Relaxed point defects in SeTe3Cd4 (I-42m)

Each is one defect in a periodic cell, named by the atoms that it adds and removes. Nearby atoms may have rearranged, and its site needn't be the most stable one. Unless it was free, the lattice is the bulk crystal's, which may come from another functional.

One Se vacancy (Cd32Se7Te24), relaxed in r2SCAN+rVV10:
63
Lattice="-12.8304 0 0 -12.8304 -12.8304 0 6.4152 6.4152 12.8094" pbc="T T T"
Cd -1.204 -1.204 0.961
Cd -14.414 -7.974 1.433
Cd -7.974 -1.583 1.433
Cd -17.659 -11.297 1.532
Cd -7.903 -7.903 1.528
Cd -11.297 -4.828 1.532
Cd -4.843 -4.843 1.522
Cd -10.89 -10.89 1.95
Te -12.921 -3.056 2.996
Te -3.056 -0.091 2.996
Te -19.244 -9.651 3.182
Te -16.029 -6.433 3.16
Te -9.651 -6.414 3.182
Te -6.433 -3.198 3.16
Te -12.907 -9.566 3.251
Te -9.566 -0.076 3.251
Cd -14.484 -4.67 4.745
Cd -4.67 -1.654 4.745
Cd -17.59 -8.078 4.842
Cd -8.078 -4.76 4.842
Cd -11.246 -1.743 4.83
Cd -1.743 1.584 4.83
Cd -11.205 -8.027 4.919
Cd -8.027 1.626 4.919
Se -16.049 -9.635 6.374
Te -6.417 -6.417 6.411
Te -12.898 -6.346 6.437
Se -9.635 -3.219 6.374
Se -3.217 -3.217 6.368
Te -6.346 -0.068 6.437
Te -0.023 -0.023 6.401
Se 3.187 3.187 6.373
Cd -8.119 -8.119 7.941
Cd -1.697 -1.697 7.95
Cd 1.658 1.658 7.946
Cd -14.607 -8.055 7.986
Cd -11.129 -4.73 7.981
Cd -4.724 -4.724 7.978
Cd -8.055 -1.776 7.986
Cd -4.73 1.702 7.981
Te -9.581 -6.415 9.636
Te -12.864 -3.242 9.628
Te -9.625 -0.048 9.579
Te -3.242 -0.034 9.628
Te -6.415 3.25 9.636
Te -0.048 3.205 9.579
Te -16.234 -6.501 9.734
Te -6.501 -3.403 9.734
Cd -14.393 -4.999 11.223
Cd -4.999 -1.562 11.223
Cd -7.982 1.538 11.223
Cd 1.538 4.849 11.223
Cd -11.255 -1.611 11.276
Cd -1.611 1.575 11.276
Cd -7.647 -5.433 11.554
Cd -5.433 5.183 11.554
Te -9.49 -3.384 12.697
Te -3.16 -3.16 12.737
Te -3.384 3.34 12.697
Se -6.431 0.02 12.795
Se 0.033 0.033 12.766
Te 3.264 3.264 12.799
Se 0.02 6.399 12.795
